Relaxed surfaces of Tm2SiO5 (C2/c)

Miller indices refer to the conventional cell with roughly a = 14.3 Å, b = 6.7 Å, c = 10.3 Å, beta = 122.2°. A slab's termination, or an adsorbate's site, needn't be the most stable one. Unless it was free, the lattice is the bulk crystal's, which may come from another functional.

A (10-1) slab with OH added as an adsorbate (1 H, 41 O, 8 Si and 16 Tm atoms, net moment 1 μB), relaxed in r2SCAN with the first 42 atoms held:
66
Lattice="6.6282 0 0 0 12.3503 0 0 0 24.761" pbc="T T F"
O 2.904 6.055 6.361
O 0.41 12.23 6.361
O 1.663 3.557 6.619
O 1.651 9.733 6.619
Tm 1.56 1.482 7.147
Tm 1.754 7.657 7.147
Si 2.607 4.729 7.234
Si 0.707 10.905 7.234
O 3.58 0.934 7.275
O 6.363 7.109 7.275
O 3.997 4.132 7.896
O 5.945 10.307 7.896
Tm 6.067 5.086 7.984
Tm 3.875 11.261 7.984
O 1.642 5.359 8.448
O 1.672 11.534 8.448
O 6.238 2.919 8.817
O 3.704 9.095 8.817
Tm 4.144 2.146 8.985
Tm 5.798 8.321 8.985
O 1.957 1.971 9.312
O 1.357 8.146 9.312
O 5.959 6.143 9.793
O 3.984 12.318 9.793
Si 0.616 2.572 10.061
Si 2.698 8.747 10.061
Tm 1.607 5.934 10.542
Tm 1.707 12.109 10.542
O 0.083 1.265 10.861
O 3.231 7.44 10.861
O 0.9 3.814 11.038
O 2.414 9.989 11.038
O 4.214 2.361 11.223
O 5.728 8.536 11.223
O 3.397 4.91 11.4
O 6.545 11.085 11.4
Tm 4.921 0.241 11.719
Tm 5.021 6.416 11.719
Si 3.931 3.603 12.2
Si 6.012 9.778 12.2
O 2.645 0.032 12.468
O 0.67 6.207 12.468
O 5.258 4.215 12.967
O 4.684 10.401 12.951
Tm 0.832 4.067 13.272
Tm 2.46 10.273 13.332
O 2.889 3.213 13.405
O 0.407 9.354 13.388
O 4.979 0.85 13.844
O 4.965 6.971 13.833
Tm 2.645 1.059 14.277
Tm 0.577 7.297 14.272
O 2.654 8.283 14.429
O 0.627 2.17 14.455
O 0.837 11.733 14.773
Si 5.834 1.613 15.029
O 0.283 5.284 15
Tm 5.274 10.9 15.045
Tm 4.882 4.813 15.124
Si 4.059 7.687 15.052
O 3.263 11.435 15.056
H 1.403 11.493 15.529
O 5.082 8.836 15.59
O 4.861 2.73 15.656
O 3.784 6.402 15.988
O 6.047 0.4 16.162

A (10-1) slab with OH added as an adsorbate (1 H, 41 O, 8 Si and 16 Tm atoms, net moment 1 μB), relaxed in r2SCAN with the first 42 atoms held:
66
Lattice="6.6282 0 0 0 12.3503 0 0 0 24.761" pbc="T T F"
O 2.904 6.055 6.361
O 0.41 12.23 6.361
O 1.663 3.557 6.619
O 1.651 9.733 6.619
Tm 1.56 1.482 7.147
Tm 1.754 7.657 7.147
Si 2.607 4.729 7.234
Si 0.707 10.905 7.234
O 3.58 0.934 7.275
O 6.363 7.109 7.275
O 3.997 4.132 7.896
O 5.945 10.307 7.896
Tm 6.067 5.086 7.984
Tm 3.875 11.261 7.984
O 1.642 5.359 8.448
O 1.672 11.534 8.448
O 6.238 2.919 8.817
O 3.704 9.095 8.817
Tm 4.144 2.146 8.985
Tm 5.798 8.321 8.985
O 1.957 1.971 9.312
O 1.357 8.146 9.312
O 5.959 6.143 9.793
O 3.984 12.318 9.793
Si 0.616 2.572 10.061
Si 2.698 8.747 10.061
Tm 1.607 5.934 10.542
Tm 1.707 12.109 10.542
O 0.083 1.265 10.861
O 3.231 7.44 10.861
O 0.9 3.814 11.038
O 2.414 9.989 11.038
O 4.214 2.361 11.223
O 5.728 8.536 11.223
O 3.397 4.91 11.4
O 6.545 11.085 11.4
Tm 4.921 0.241 11.719
Tm 5.021 6.416 11.719
Si 3.931 3.603 12.2
Si 6.012 9.778 12.2
O 2.645 0.032 12.468
O 0.67 6.207 12.468
O 5.243 4.204 12.979
O 4.695 10.396 12.975
Tm 0.76 3.937 13.258
Tm 2.5 10.272 13.267
O 2.939 3.34 13.476
O 0.4 9.45 13.451
O 5.082 7.181 13.72
O 4.85 1.017 13.834
O 0.728 1.834 13.832
Tm 0.606 7.361 14.22
O 2.674 8.249 14.331
Tm 2.705 1.063 14.39
Si 6.124 1.397 14.82
O 0.026 5.302 14.936
Si 4.055 7.577 14.958
O 3.129 11.371 15.025
Tm 4.392 4.208 15.141
Tm 5.115 10.76 15.13
O 6.481 0.004 15.568
O 5.805 2.73 15.668
O 3.67 6.168 15.652
O 4.968 8.702 15.722
O 2.974 2.692 15.958
H 2.93 2.518 16.902

A (10-1) slab with OH added as an adsorbate (1 H, 41 O, 8 Si and 16 Tm atoms, net moment 1 μB), relaxed in r2SCAN with the first 42 atoms held:
66
Lattice="6.6282 0 0 0 12.3503 0 0 0 24.761" pbc="T T F"
O 2.904 6.055 6.361
O 0.41 12.23 6.361
O 1.663 3.557 6.619
O 1.651 9.733 6.619
Tm 1.56 1.482 7.147
Tm 1.754 7.657 7.147
Si 2.607 4.729 7.234
Si 0.707 10.905 7.234
O 3.58 0.934 7.275
O 6.363 7.109 7.275
O 3.997 4.132 7.896
O 5.945 10.307 7.896
Tm 6.067 5.086 7.984
Tm 3.875 11.261 7.984
O 1.642 5.359 8.448
O 1.672 11.534 8.448
O 6.238 2.919 8.817
O 3.704 9.095 8.817
Tm 4.144 2.146 8.985
Tm 5.798 8.321 8.985
O 1.957 1.971 9.312
O 1.357 8.146 9.312
O 5.959 6.143 9.793
O 3.984 12.318 9.793
Si 0.616 2.572 10.061
Si 2.698 8.747 10.061
Tm 1.607 5.934 10.542
Tm 1.707 12.109 10.542
O 0.083 1.265 10.861
O 3.231 7.44 10.861
O 0.9 3.814 11.038
O 2.414 9.989 11.038
O 4.214 2.361 11.223
O 5.728 8.536 11.223
O 3.397 4.91 11.4
O 6.545 11.085 11.4
Tm 4.921 0.241 11.719
Tm 5.021 6.416 11.719
Si 3.931 3.603 12.2
Si 6.012 9.778 12.2
O 2.645 0.032 12.468
O 0.67 6.207 12.468
O 4.664 10.379 12.941
O 5.252 4.21 12.974
Tm 0.812 3.99 13.262
Tm 2.465 10.236 13.261
O 2.89 3.21 13.397
O 0.379 9.429 13.454
O 4.965 0.782 13.825
O 5.031 6.978 13.881
Tm 2.754 1.109 14.275
Tm 0.615 7.226 14.268
O 2.649 8.225 14.257
O 0.676 2.019 14.383
Si 5.91 1.438 15.04
O 0.356 5.209 14.957
Si 4.011 7.679 14.984
O 3.032 11.428 14.983
Tm 5.052 10.895 15.109
Tm 4.961 4.726 15.255
O 4.956 2.62 15.618
O 4.87 8.84 15.688
O 3.5 6.353 15.827
O 6.177 0.133 15.949
O 5.173 5.828 17.153
H 4.526 5.989 17.848

A (10-1) slab (40 O, 8 Si and 16 Tm atoms), relaxed in r2SCAN with the first 42 atoms held:
64
Lattice="6.6282 0 0 0 12.3503 0 0 0 24.761" pbc="T T F"
O 2.904 6.055 6.361
O 0.41 12.23 6.361
O 1.663 3.557 6.619
O 1.651 9.733 6.619
Tm 1.56 1.482 7.147
Tm 1.754 7.657 7.147
Si 2.607 4.729 7.234
Si 0.707 10.905 7.234
O 3.58 0.934 7.275
O 6.363 7.109 7.275
O 3.997 4.132 7.896
O 5.945 10.307 7.896
Tm 6.067 5.086 7.984
Tm 3.875 11.261 7.984
O 1.642 5.359 8.448
O 1.672 11.534 8.448
O 6.238 2.919 8.817
O 3.704 9.095 8.817
Tm 4.144 2.146 8.985
Tm 5.798 8.321 8.985
O 1.957 1.971 9.312
O 1.357 8.146 9.312
O 5.959 6.143 9.793
O 3.984 12.318 9.793
Si 0.616 2.572 10.061
Si 2.698 8.747 10.061
Tm 1.607 5.934 10.542
Tm 1.707 12.109 10.542
O 0.083 1.265 10.861
O 3.231 7.44 10.861
O 0.9 3.814 11.038
O 2.414 9.989 11.038
O 4.214 2.361 11.223
O 5.728 8.536 11.223
O 3.397 4.91 11.4
O 6.545 11.085 11.4
Tm 4.921 0.241 11.719
Tm 5.021 6.416 11.719
Si 3.931 3.603 12.2
Si 6.012 9.778 12.2
O 2.645 0.032 12.468
O 0.67 6.207 12.468
O 5.271 4.202 12.949
O 4.671 10.377 12.949
Tm 0.83 4.027 13.276
Tm 2.484 10.202 13.276
O 2.924 3.252 13.443
O 0.39 9.429 13.444
O 4.957 0.814 13.814
O 4.986 6.99 13.814
Tm 2.755 1.088 14.278
Tm 0.56 7.263 14.278
O 0.684 2.04 14.369
O 2.63 8.215 14.368
Si 5.921 1.445 15.028
O 0.266 5.238 14.986
Si 4.021 7.62 15.028
O 3.048 11.412 14.985
Tm 4.875 4.692 15.114
Tm 5.068 10.867 15.114
O 4.975 2.617 15.643
O 4.966 8.792 15.644
O 6.212 0.119 15.903
O 3.728 6.294 15.902

A (10-1) slab (40 O, 8 Si and 16 Tm atoms), relaxed in HSE06+D4 with the first 42 atoms held:
64
Lattice="6.6282 0 0 0 12.3503 0 0 0 24.761" pbc="T T F"
O 2.904 6.055 6.361
O 0.41 12.23 6.361
O 1.663 3.557 6.619
O 1.651 9.733 6.619
Tm 1.56 1.482 7.147
Tm 1.754 7.657 7.147
Si 2.607 4.729 7.234
Si 0.707 10.905 7.234
O 3.58 0.934 7.275
O 6.363 7.109 7.275
O 3.997 4.132 7.896
O 5.945 10.307 7.896
Tm 6.067 5.086 7.984
Tm 3.875 11.261 7.984
O 1.642 5.359 8.448
O 1.672 11.534 8.448
O 6.238 2.919 8.817
O 3.704 9.095 8.817
Tm 4.144 2.146 8.985
Tm 5.798 8.321 8.985
O 1.957 1.971 9.312
O 1.357 8.146 9.312
O 5.959 6.143 9.793
O 3.984 12.318 9.793
Si 0.616 2.572 10.061
Si 2.698 8.747 10.061
Tm 1.607 5.934 10.542
Tm 1.707 12.109 10.542
O 0.083 1.265 10.861
O 3.231 7.44 10.861
O 0.9 3.814 11.038
O 2.414 9.989 11.038
O 4.214 2.361 11.223
O 5.728 8.536 11.223
O 3.397 4.91 11.4
O 6.545 11.085 11.4
Tm 4.921 0.241 11.719
Tm 5.021 6.416 11.719
Si 3.931 3.603 12.2
Si 6.012 9.778 12.2
O 2.645 0.032 12.468
O 0.67 6.207 12.468
O 5.268 4.206 12.948
O 4.675 10.381 12.948
Tm 0.827 4.032 13.266
Tm 2.487 10.207 13.266
O 2.919 3.257 13.436
O 0.395 9.432 13.436
O 4.947 0.824 13.801
O 4.995 6.999 13.801
Tm 2.747 1.089 14.261
O 0.68 2.039 14.339
Tm 0.567 7.264 14.261
O 2.634 8.214 14.339
Si 5.921 1.45 15.005
O 0.27 5.246 14.971
Si 4.022 7.625 15.005
O 3.044 11.421 14.971
Tm 4.885 4.698 15.109
Tm 5.057 10.873 15.109
O 4.988 2.624 15.626
O 4.954 8.8 15.626
O 6.214 0.123 15.874
O 3.728 6.298 15.874

A (10-1) slab with OH added as an adsorbate (1 H, 41 O, 8 Si and 16 Tm atoms, net moment 1 μB), relaxed in HSE06+D4 with the first 42 atoms held:
66
Lattice="6.6282 0 0 0 12.3503 0 0 0 24.761" pbc="T T F"
O 2.904 6.055 6.361
O 0.41 12.23 6.361
O 1.663 3.557 6.619
O 1.651 9.733 6.619
Tm 1.56 1.482 7.147
Tm 1.754 7.657 7.147
Si 2.607 4.729 7.234
Si 0.707 10.905 7.234
O 3.58 0.934 7.275
O 6.363 7.109 7.275
O 3.997 4.132 7.896
O 5.945 10.307 7.896
Tm 6.067 5.086 7.984
Tm 3.875 11.261 7.984
O 1.642 5.359 8.448
O 1.672 11.534 8.448
O 6.238 2.919 8.817
O 3.704 9.095 8.817
Tm 4.144 2.146 8.985
Tm 5.798 8.321 8.985
O 1.957 1.971 9.312
O 1.357 8.146 9.312
O 5.959 6.143 9.793
O 3.984 12.318 9.793
Si 0.616 2.572 10.061
Si 2.698 8.747 10.061
Tm 1.607 5.934 10.542
Tm 1.707 12.109 10.542
O 0.083 1.265 10.861
O 3.231 7.44 10.861
O 0.9 3.814 11.038
O 2.414 9.989 11.038
O 4.214 2.361 11.223
O 5.728 8.536 11.223
O 3.397 4.91 11.4
O 6.545 11.085 11.4
Tm 4.921 0.241 11.719
Tm 5.021 6.416 11.719
Si 3.931 3.603 12.2
Si 6.012 9.778 12.2
O 2.645 0.032 12.468
O 0.67 6.207 12.468
O 4.686 10.402 12.947
O 5.255 4.217 12.963
Tm 0.833 4.071 13.261
Tm 2.459 10.272 13.317
O 2.886 3.216 13.397
O 0.41 9.356 13.381
O 4.97 0.854 13.839
O 4.977 6.981 13.821
Tm 2.634 1.059 14.261
Tm 0.587 7.296 14.254
O 0.625 2.168 14.421
O 2.656 8.276 14.393
O 0.783 11.75 14.769
Si 5.838 1.621 15.004
O 0.29 5.289 14.985
Si 4.055 7.69 15.026
Tm 5.244 10.906 15.041
O 3.237 11.439 15.037
Tm 4.895 4.82 15.117
H 1.376 11.49 15.494
O 4.882 2.742 15.639
O 5.057 8.846 15.577
O 3.777 6.403 15.955
O 6.058 0.41 16.15
